Relaxed structures from a DFT study of Pt(MeCp)Me3 adsorbed on β-Si3N4(0001) with 6.0 OH and 6.0 NH per nm²

They can include metastable forms and reference structures, such as a clean host or a free molecule. Learned potentials proposed many of the starting structures, and made any amorphous part.

A slab (C9H52N60O9PtSi45), relaxed in r2SCAN+rVV10 with the first 60 atoms held:
176
Lattice="13.1581 0 0 -6.5791 11.3953 0 0 0 29" pbc="T T F"
H 10.907 0.976 5
H 6.859 1.361 5
H 1.971 1.461 5
H 4.328 4.775 5
H 0.28 5.159 5
H 8.55 5.26 5
H -2.251 8.573 5
H 6.859 8.957 5
H 1.971 9.058 5
H 4.546 1.866 5.36
H -0.657 2.727 5.36
H 9.268 3.005 5.359
H -2.033 5.664 5.36
H 5.922 6.525 5.36
H 2.689 6.803 5.359
H 4.546 9.463 5.36
H -0.657 10.323 5.36
H -3.89 10.602 5.359
N 8.772 0 6.197
Si 10.487 0.212 6.197
Si 7.731 1.379 6.197
Si 1.52 2.207 6.197
N -0.203 2.392 6.197
N 4.609 2.426 6.197
N 8.752 2.779 6.197
N 2.193 3.798 6.197
Si 3.908 4.011 6.197
Si 1.152 5.177 6.197
Si 8.099 6.006 6.197
N -1.97 6.225 6.197
N 6.376 6.191 6.197
N 2.173 6.577 6.197
N -4.386 7.597 6.197
Si -2.672 7.809 6.197
Si 7.731 8.975 6.197
Si 1.52 9.804 6.197
N -0.203 9.989 6.197
N 4.609 10.023 6.197
N -4.406 10.375 6.197
N 4.386 0 7.649
N 10.985 1.02 7.649
N 1.97 1.372 7.649
N 6.782 1.406 7.649
Si 5.059 1.591 7.649
Si -1.152 2.42 7.649
Si 9.251 3.586 7.649
N -2.193 3.799 7.649
N 4.406 4.818 7.649
N 0.203 5.205 7.649
N 8.549 5.171 7.649
Si -1.52 5.389 7.649
Si 5.427 6.218 7.649
Si 2.672 7.384 7.649
N 4.386 7.597 7.649
N -2.173 8.617 7.649
N 1.97 8.969 7.649
N 6.782 9.003 7.649
Si 5.059 9.188 7.649
Si -1.152 10.017 7.649
Si -3.908 11.183 7.649
N 8.772 0 9.121
Si 10.493 0.199 9.099
Si 7.741 1.39 9.097
Si 1.509 2.214 9.096
N -0.219 2.395 9.103
N 4.615 2.413 9.097
N 8.77 2.788 9.099
N 2.192 3.804 9.117
Si 3.913 3.999 9.096
Si 1.159 5.193 9.098
Si 8.085 6.006 9.099
N -1.966 6.206 9.1
N 6.359 6.192 9.099
N 2.184 6.593 9.101
N -4.383 7.593 9.118
Si -2.664 7.796 9.102
Si 7.738 8.98 9.096
Si 1.501 9.807 9.099
N -0.224 9.995 9.103
N 4.614 10.006 9.1
N -4.399 10.387 9.099
N 1.966 1.393 10.546
N 6.799 1.431 10.547
N 4.414 4.799 10.546
N 0.218 5.231 10.549
N 8.52 5.166 10.549
N 6.79 8.978 10.537
N 10.997 0.994 10.552
Si 5.077 1.588 10.557
Si -1.157 2.401 10.571
Si 9.25 3.6 10.563
Si -1.504 5.39 10.566
Si 5.415 6.208 10.561
Si 2.661 7.407 10.564
N -2.166 8.593 10.554
N 1.939 8.976 10.551
Si 5.079 9.18 10.561
Si -1.174 10.005 10.569
Si -3.923 11.198 10.565
N 4.381 0.006 10.66
N -2.187 3.796 10.67
N 4.38 7.596 10.664
N -4.45 10.315 11.917
Si 10.47 0.217 12.016
Si 7.732 1.357 12.012
Si 1.55 2.223 12.003
N -0.155 2.41 11.983
N 4.576 2.453 11.966
N 8.764 2.729 11.969
Si 3.891 4.029 12.008
Si 1.147 5.168 12.014
Si 8.113 6.004 12.018
N -2.018 6.249 11.968
N 6.406 6.207 11.974
N 2.172 6.543 11.974
Si -2.7 7.833 12.028
Si 7.725 8.944 12.007
Si 1.532 9.815 12.019
N -0.171 10.017 11.971
N 4.573 10.041 11.966
N 8.771 0 12.147
N 2.192 3.814 12.139
N 8.764 7.582 12.146
H 4.079 1.827 12.6
H 9.538 2.628 12.626
H -0.464 3.13 12.636
H -2.483 5.628 12.629
H 2.944 6.449 12.634
H 6.111 6.933 12.627
H 4.127 9.419 12.639
H -0.485 10.716 12.644
H -4.065 10.653 12.789
O 2.17 1.325 13.214
H 6.006 1.965 13.193
H 8.453 4.214 13.223
H 5.265 5.209 13.228
H -0.57 5.756 13.233
H 1.863 8.038 13.248
O 10.918 1.086 13.325
O 6.741 1.337 13.312
H 11.85 1.355 13.282
O 4.353 4.883 13.323
O 0.164 5.124 13.318
O 8.628 5.165 13.32
O 6.76 8.901 13.326
H -1.314 8.967 13.286
O 2.053 8.987 13.325
H 6.062 9.572 13.289
O -2.228 8.654 13.355
H 2.033 1.548 14.151
H 4.233 0.187 14.465
H -5.903 11.268 14.744
H 4.856 2.906 15.219
H 2.551 3.303 15.21
C 4.062 0.182 15.53
H -0.244 1.228 15.454
H 0.806 3.099 15.483
C 0.432 0.398 15.669
H -3.569 9.633 15.849
H 6.305 2.188 15.917
C 1.794 2.987 15.935
C 5.256 2.424 16.114
C -3.138 10.528 16.273
H 6.501 11.101 16.341
C 4.509 1.181 16.454
Pt 2.173 1.053 16.579
H 1.851 3.656 16.794
H 5.211 3.147 16.928
C -3.098 10.874 17.646
H 0.003 2.096 17.711
C 4.14 0.75 17.757
C 0.868 1.562 18.1
H -3.483 10.282 18.462
H 0.534 0.65 18.597
H 4.343 1.284 18.672
H 1.395 2.199 18.811

A slab (C9H52N60O9PtSi45), relaxed in r2SCAN+rVV10 with the first 60 atoms held:
176
Lattice="13.1581 0 0 -6.5791 11.3953 0 0 0 29" pbc="T T F"
H 10.907 0.976 5
H 6.859 1.361 5
H 1.971 1.461 5
H 4.328 4.775 5
H 0.28 5.159 5
H 8.55 5.26 5
H -2.251 8.573 5
H 6.859 8.957 5
H 1.971 9.058 5
H 4.546 1.866 5.36
H -0.657 2.727 5.36
H 9.268 3.005 5.359
H -2.033 5.664 5.36
H 5.922 6.525 5.36
H 2.689 6.803 5.359
H 4.546 9.463 5.36
H -0.657 10.323 5.36
H -3.89 10.602 5.359
N 8.772 0 6.197
Si 10.487 0.212 6.197
Si 7.731 1.379 6.197
Si 1.52 2.207 6.197
N -0.203 2.392 6.197
N 4.609 2.426 6.197
N 8.752 2.779 6.197
N 2.193 3.798 6.197
Si 3.908 4.011 6.197
Si 1.152 5.177 6.197
Si 8.099 6.006 6.197
N -1.97 6.225 6.197
N 6.376 6.191 6.197
N 2.173 6.577 6.197
N -4.386 7.597 6.197
Si -2.672 7.809 6.197
Si 7.731 8.975 6.197
Si 1.52 9.804 6.197
N -0.203 9.989 6.197
N 4.609 10.023 6.197
N -4.406 10.375 6.197
N 4.386 0 7.649
N 10.985 1.02 7.649
N 1.97 1.372 7.649
N 6.782 1.406 7.649
Si 5.059 1.591 7.649
Si -1.152 2.42 7.649
Si 9.251 3.586 7.649
N -2.193 3.799 7.649
N 4.406 4.818 7.649
N 0.203 5.205 7.649
N 8.549 5.171 7.649
Si -1.52 5.389 7.649
Si 5.427 6.218 7.649
Si 2.672 7.384 7.649
N 4.386 7.597 7.649
N -2.173 8.617 7.649
N 1.97 8.969 7.649
N 6.782 9.003 7.649
Si 5.059 9.188 7.649
Si -1.152 10.017 7.649
Si -3.908 11.183 7.649
N 8.774 -0.001 9.121
Si 10.494 0.198 9.099
Si 7.741 1.39 9.098
Si 1.509 2.212 9.098
N -0.219 2.398 9.101
N 4.617 2.413 9.098
N 8.769 2.789 9.1
N 2.193 3.803 9.119
Si 3.913 3.999 9.097
Si 1.159 5.191 9.098
Si 8.084 6.006 9.099
N -1.965 6.207 9.099
N 6.358 6.19 9.1
N 2.183 6.592 9.1
N -4.383 7.594 9.118
Si -2.664 7.797 9.102
Si 7.739 8.981 9.096
Si 1.502 9.806 9.099
N -0.223 9.995 9.102
N 4.613 10.005 9.1
N -4.398 10.387 9.098
N 1.958 1.39 10.55
N 4.411 4.797 10.548
N 8.519 5.169 10.55
N 6.79 8.98 10.536
N 11.002 0.993 10.551
N 6.803 1.428 10.551
Si 5.08 1.589 10.56
Si -1.16 2.406 10.565
Si 9.247 3.603 10.563
N 0.218 5.23 10.55
Si -1.505 5.392 10.566
Si 5.414 6.204 10.562
Si 2.66 7.405 10.563
N -2.165 8.594 10.554
N 1.939 8.974 10.551
Si 5.079 9.175 10.558
Si -1.173 10.007 10.568
Si -3.92 11.199 10.563
N 4.384 0.008 10.655
N -2.189 3.799 10.667
N 4.38 7.593 10.663
N -4.444 10.316 11.914
Si 10.477 0.215 12.016
Si 7.736 1.357 12.016
Si 1.545 2.217 12.009
N -0.163 2.423 11.98
N 4.577 2.454 11.961
N 8.764 2.73 11.97
Si 3.89 4.023 12.012
Si 1.148 5.166 12.016
Si 8.112 6.008 12.018
N 6.406 6.207 11.974
N -2.02 6.251 11.967
N 2.174 6.539 11.974
Si -2.701 7.837 12.029
Si 7.725 8.949 12.006
Si 1.533 9.816 12.018
N -0.17 10.021 11.972
N 4.57 10.032 11.966
N 2.19 3.808 12.148
N 8.763 7.587 12.149
N 2.2 11.394 12.147
H 4.142 1.825 12.634
H 9.537 2.635 12.629
H -0.455 3.168 12.614
H -2.487 5.63 12.628
H 2.948 6.443 12.631
H 6.108 6.93 12.63
H 4.101 9.41 12.624
H -0.483 10.723 12.641
H -4.085 10.681 12.788
O 2.1 1.302 13.24
H 11.863 1.426 13.175
H 8.45 4.221 13.233
H 5.26 5.202 13.243
H -0.573 5.758 13.226
H 1.866 8.035 13.241
H 6.023 9.559 13.225
O 10.962 1.081 13.314
O 6.775 1.31 13.334
H 6.051 1.953 13.312
O 4.343 4.887 13.324
O 0.16 5.125 13.316
O 8.631 5.171 13.321
O 6.752 8.923 13.319
H -1.313 8.981 13.269
O 2.054 8.984 13.323
O -2.223 8.657 13.355
H 2.124 1.644 14.149
H 4.312 0.771 14.671
H 4.342 2.523 15.032
H -6.304 11.317 15.12
H -3.972 9.977 15.166
H 0.901 2.902 15.316
H 2.533 3.614 15.274
C 4.293 1.521 15.465
C 1.817 3.067 15.891
C -4.454 10.452 16.008
C -5.676 11.163 15.984
H 5.169 1.373 16.097
Pt 2.57 1.257 16.579
H 1.56 3.69 16.748
C 0.635 0.226 17.32
C -3.951 10.471 17.348
H 4.001 3.33 17.45
H -0.231 0.786 17.638
H -3.048 9.992 17.694
C 3.56 2.46 17.934
C -4.893 11.174 18.165
H 4.349 1.873 18.406
H 2.844 2.792 18.688
C -4.789 11.392 19.635
H 2.826 0.13 19.945
H 1.224 0.875 19.944
H -5.19 10.53 20.175

A slab (C9H52N60O9PtSi45), relaxed in r2SCAN+rVV10 with the first 60 atoms held:
176
Lattice="13.1581 0 0 -6.5791 11.3953 0 0 0 29" pbc="T T F"
H 10.907 0.976 5
H 6.859 1.361 5
H 1.971 1.461 5
H 4.328 4.775 5
H 0.28 5.159 5
H 8.55 5.26 5
H -2.251 8.573 5
H 6.859 8.957 5
H 1.971 9.058 5
H 4.546 1.866 5.36
H -0.657 2.727 5.36
H 9.268 3.005 5.359
H -2.033 5.664 5.36
H 5.922 6.525 5.36
H 2.689 6.803 5.359
H 4.546 9.463 5.36
H -0.657 10.323 5.36
H -3.89 10.602 5.359
N 8.772 0 6.197
Si 10.487 0.212 6.197
Si 7.731 1.379 6.197
Si 1.52 2.207 6.197
N -0.203 2.392 6.197
N 4.609 2.426 6.197
N 8.752 2.779 6.197
N 2.193 3.798 6.197
Si 3.908 4.011 6.197
Si 1.152 5.177 6.197
Si 8.099 6.006 6.197
N -1.97 6.225 6.197
N 6.376 6.191 6.197
N 2.173 6.577 6.197
N -4.386 7.597 6.197
Si -2.672 7.809 6.197
Si 7.731 8.975 6.197
Si 1.52 9.804 6.197
N -0.203 9.989 6.197
N 4.609 10.023 6.197
N -4.406 10.375 6.197
N 4.386 0 7.649
N 10.985 1.02 7.649
N 1.97 1.372 7.649
N 6.782 1.406 7.649
Si 5.059 1.591 7.649
Si -1.152 2.42 7.649
Si 9.251 3.586 7.649
N -2.193 3.799 7.649
N 4.406 4.818 7.649
N 0.203 5.205 7.649
N 8.549 5.171 7.649
Si -1.52 5.389 7.649
Si 5.427 6.218 7.649
Si 2.672 7.384 7.649
N 4.386 7.597 7.649
N -2.173 8.617 7.649
N 1.97 8.969 7.649
N 6.782 9.003 7.649
Si 5.059 9.188 7.649
Si -1.152 10.017 7.649
Si -3.908 11.183 7.649
N 8.772 0 9.121
Si 10.493 0.199 9.099
Si 7.741 1.391 9.097
Si 1.509 2.213 9.097
N -0.219 2.395 9.103
N 4.615 2.414 9.097
N 8.77 2.789 9.1
N 2.192 3.804 9.118
Si 3.913 4 9.096
Si 1.159 5.192 9.098
Si 8.085 6.006 9.099
N -1.966 6.205 9.1
N 6.358 6.193 9.099
N 2.184 6.592 9.101
N -4.384 7.594 9.119
Si -2.664 7.796 9.102
Si 7.738 8.981 9.097
Si 1.501 9.807 9.098
N -0.224 9.995 9.102
N 4.613 10.006 9.1
N -4.399 10.386 9.097
N 1.967 1.391 10.546
N 6.8 1.431 10.548
N 4.414 4.799 10.546
N 8.521 5.168 10.55
N 6.79 8.982 10.539
N 10.997 0.994 10.552
Si 5.078 1.59 10.557
Si -1.157 2.401 10.571
Si 9.249 3.601 10.564
N 0.217 5.229 10.55
Si -1.505 5.389 10.567
Si 5.414 6.208 10.561
Si 2.66 7.405 10.564
N -2.165 8.592 10.553
N 1.939 8.975 10.551
Si 5.078 9.18 10.561
Si -1.173 10.005 10.566
Si -3.918 11.198 10.56
N 4.385 0.008 10.656
N -2.187 3.795 10.671
N 4.38 7.596 10.665
N -4.438 10.314 11.912
Si 10.468 0.22 12.016
Si 7.729 1.358 12.015
Si 1.552 2.216 12.006
N -0.153 2.407 11.98
N 4.576 2.454 11.967
N 8.76 2.73 11.971
Si 3.891 4.029 12.011
Si 1.148 5.164 12.014
Si 8.115 6.008 12.018
N -2.019 6.249 11.967
N 6.408 6.213 11.972
N 2.171 6.54 11.974
Si -2.698 7.834 12.029
Si 7.73 8.95 12.006
Si 1.53 9.815 12.017
N -0.172 10.018 11.97
N 4.572 10.041 11.97
N 8.77 -0.001 12.146
N 2.192 3.809 12.142
N 8.765 7.587 12.151
H 4.088 1.826 12.605
H 9.532 2.632 12.63
H -0.463 3.121 12.64
H -2.483 5.628 12.631
H 2.946 6.441 12.631
H 6.11 6.934 12.628
H 4.106 9.419 12.631
H -0.485 10.723 12.637
H -4.054 10.659 12.783
O 2.162 1.313 13.225
H 6.007 1.966 13.202
H 8.448 4.22 13.232
H 5.267 5.216 13.223
H -0.566 5.75 13.244
H 1.868 8.035 13.24
H 6.035 9.579 13.227
O 10.903 1.092 13.327
O 6.738 1.333 13.315
H 11.827 1.385 13.299
O 4.352 4.9 13.314
O 0.168 5.118 13.322
O 8.629 5.17 13.322
O 6.761 8.94 13.326
H -1.302 8.966 13.269
O 2.053 8.985 13.322
O -2.216 8.655 13.351
H 2.054 1.592 14.152
H 0.051 0.881 14.888
H -2.509 11.236 14.904
H 0.151 2.64 15.202
H 3.617 2.84 15.157
H -4.891 10.022 15.212
H 2.038 3.645 15.271
C 0.194 1.646 15.655
C 2.78 3.064 15.822
C -3.051 11.123 15.831
C -4.296 10.472 15.995
H -0.614 1.561 16.381
Pt 2.009 1.298 16.591
H 3.155 3.676 16.642
C 3.962 0.177 17.124
H 4.885 0.696 17.339
C -4.645 10.518 17.382
H 0.777 3.438 17.594
H -5.525 10.084 17.831
C 1.229 2.551 18.035
C -3.588 11.18 18.084
H 0.471 2.002 18.596
H 2.038 2.852 18.702
C 3.063 0.011 19.554
H 3.705 0.86 19.791
H 2.076 0.199 19.976
H -3.103 10.526 20.053

A slab (C9H52N60O9PtSi45), relaxed in r2SCAN+rVV10 with the first 60 atoms held:
176
Lattice="13.1581 0 0 -6.5791 11.3953 0 0 0 29" pbc="T T F"
H 10.907 0.976 5
H 6.859 1.361 5
H 1.971 1.461 5
H 4.328 4.775 5
H 0.28 5.159 5
H 8.55 5.26 5
H -2.251 8.573 5
H 6.859 8.957 5
H 1.971 9.058 5
H 4.546 1.866 5.36
H -0.657 2.727 5.36
H 9.268 3.005 5.359
H -2.033 5.664 5.36
H 5.922 6.525 5.36
H 2.689 6.803 5.359
H 4.546 9.463 5.36
H -0.657 10.323 5.36
H -3.89 10.602 5.359
N 8.772 0 6.197
Si 10.487 0.212 6.197
Si 7.731 1.379 6.197
Si 1.52 2.207 6.197
N -0.203 2.392 6.197
N 4.609 2.426 6.197
N 8.752 2.779 6.197
N 2.193 3.798 6.197
Si 3.908 4.011 6.197
Si 1.152 5.177 6.197
Si 8.099 6.006 6.197
N -1.97 6.225 6.197
N 6.376 6.191 6.197
N 2.173 6.577 6.197
N -4.386 7.597 6.197
Si -2.672 7.809 6.197
Si 7.731 8.975 6.197
Si 1.52 9.804 6.197
N -0.203 9.989 6.197
N 4.609 10.023 6.197
N -4.406 10.375 6.197
N 4.386 0 7.649
N 10.985 1.02 7.649
N 1.97 1.372 7.649
N 6.782 1.406 7.649
Si 5.059 1.591 7.649
Si -1.152 2.42 7.649
Si 9.251 3.586 7.649
N -2.193 3.799 7.649
N 4.406 4.818 7.649
N 0.203 5.205 7.649
N 8.549 5.171 7.649
Si -1.52 5.389 7.649
Si 5.427 6.218 7.649
Si 2.672 7.384 7.649
N 4.386 7.597 7.649
N -2.173 8.617 7.649
N 1.97 8.969 7.649
N 6.782 9.003 7.649
Si 5.059 9.188 7.649
Si -1.152 10.017 7.649
Si -3.908 11.183 7.649
Si 10.493 0.2 9.101
Si 7.738 1.385 9.098
Si 1.5 2.209 9.098
N -0.224 2.398 9.102
N 4.615 2.409 9.1
N 8.759 2.791 9.101
N 2.192 3.798 9.119
Si 3.913 3.995 9.096
Si 1.161 5.189 9.097
Si 8.088 6.011 9.099
N -1.966 6.211 9.097
N 6.361 6.193 9.104
N 2.189 6.588 9.099
N -4.387 7.602 9.119
Si -2.666 7.798 9.097
Si 7.739 8.991 9.096
Si 1.506 9.805 9.098
N -0.221 9.99 9.1
N 4.611 10.004 9.099
N -4.394 10.39 9.101
N 2.195 11.393 9.116
N 6.794 1.387 10.541
N 4.412 4.795 10.546
N 0.218 5.228 10.546
N -2.166 8.597 10.547
N 1.943 8.968 10.549
N 6.795 9.03 10.545
N 10.993 0.995 10.553
N 1.938 1.377 10.55
Si 5.083 1.585 10.563
Si -1.173 2.408 10.567
Si 9.237 3.6 10.568
N 8.545 5.19 10.553
Si -1.503 5.387 10.558
Si 5.419 6.198 10.57
Si 2.666 7.4 10.564
Si 5.072 9.185 10.563
Si -1.163 10.006 10.563
Si -3.915 11.206 10.563
N 4.383 0.001 10.666
N -2.197 3.804 10.658
N 4.389 7.593 10.672
N 8.707 2.732 11.93
Si 10.461 0.236 12.028
Si 7.728 1.355 12.014
Si 1.529 2.217 12.017
N -0.173 2.419 11.971
N 4.574 2.452 11.963
Si 3.883 4.016 12.004
Si 1.147 5.157 12.012
Si 8.126 6.019 12.007
N 6.422 6.204 11.979
N -2.006 6.252 11.964
N 2.175 6.53 11.968
Si -2.689 7.827 12.011
Si 7.727 8.967 12.005
Si 1.536 9.809 12.016
N -0.171 10.005 11.975
N 4.56 10.043 11.967
N -4.405 10.34 11.972
N 2.186 3.797 12.139
N -4.39 7.612 12.143
N 2.188 11.387 12.14
H 4.151 1.83 12.65
H -0.488 3.119 12.642
H -2.47 5.623 12.618
H 2.945 6.434 12.63
H 6.107 6.908 12.646
H 4.075 9.424 12.619
H -3.632 10.241 12.629
H -0.469 10.726 12.633
H 9.124 3.04 12.8
H 1.867 0.44 13.243
H -0.554 5.768 13.24
H -1.321 9.001 13.249
H 5.99 9.557 13.185
O 6.766 1.298 13.334
O 2.05 1.391 13.325
H 11.856 1.371 13.267
O 4.302 4.893 13.314
O 0.171 5.127 13.322
H 5.234 5.151 13.334
O 8.709 5.155 13.278
H 1.87 8.034 13.265
O -2.238 8.687 13.324
O 6.732 8.935 13.302
O 2.064 8.983 13.323
O 10.947 1.046 13.353
H 6.107 2.005 13.35
H 8.603 5.582 14.139
H 4.464 7.512 14.386
H 6.664 4.431 14.703
H 7.742 7.219 15.083
C 4.385 7.309 15.444
H 3.286 5.367 15.511
H 6.406 9.401 15.679
C 6.427 4.294 15.761
H 5.564 3.632 15.85
H 4.851 10.21 15.86
H 8.536 5.897 16.024
C 3.727 6.195 16.045
C 7.822 6.728 16.058
H 7.286 3.824 16.241
C 5.531 9.487 16.323
C 4.847 8.174 16.493
Pt 5.954 6.096 16.653
H 8.209 7.457 16.774
H 5.844 9.89 17.285
C 3.805 6.336 17.452
C 4.502 7.563 17.723
H 7.951 5.029 18.059
H 3.394 5.661 18.185
C 6.931 5.324 18.3
H 6.386 4.453 18.666
H 4.722 7.967 18.7
H 6.959 6.091 19.076

The free adsorbate (C9H16Pt), relaxed in r2SCAN+rVV10:
26
C9H16Pt
Pt -0.477 -0.163 0.095
C 1.369 -1.126 -0.952
C 1.857 -0.063 -0.139
C 2.578 1.15 -0.619
C 1.552 -0.376 1.216
C 0.897 -1.65 1.241
C 0.784 -2.11 -0.09
H 1.461 -1.19 -2.025
H 2.363 2.014 0.01
H 2.299 1.397 -1.644
H 3.658 0.984 -0.599
H 1.806 0.228 2.074
H 0.54 -2.162 2.121
H 0.326 -3.035 -0.404
C -0.839 1.762 -0.53
H -0.469 2.456 0.227
H -1.9 1.948 -0.694
H -0.303 1.923 -1.468
C -1.875 0.205 1.562
H -1.352 0.534 2.462
H -2.425 -0.712 1.776
H -2.579 0.979 1.259
C -2.102 -0.674 -1.063
H -2.353 -1.718 -0.871
H -2.968 -0.056 -0.83
H -1.847 -0.548 -2.116
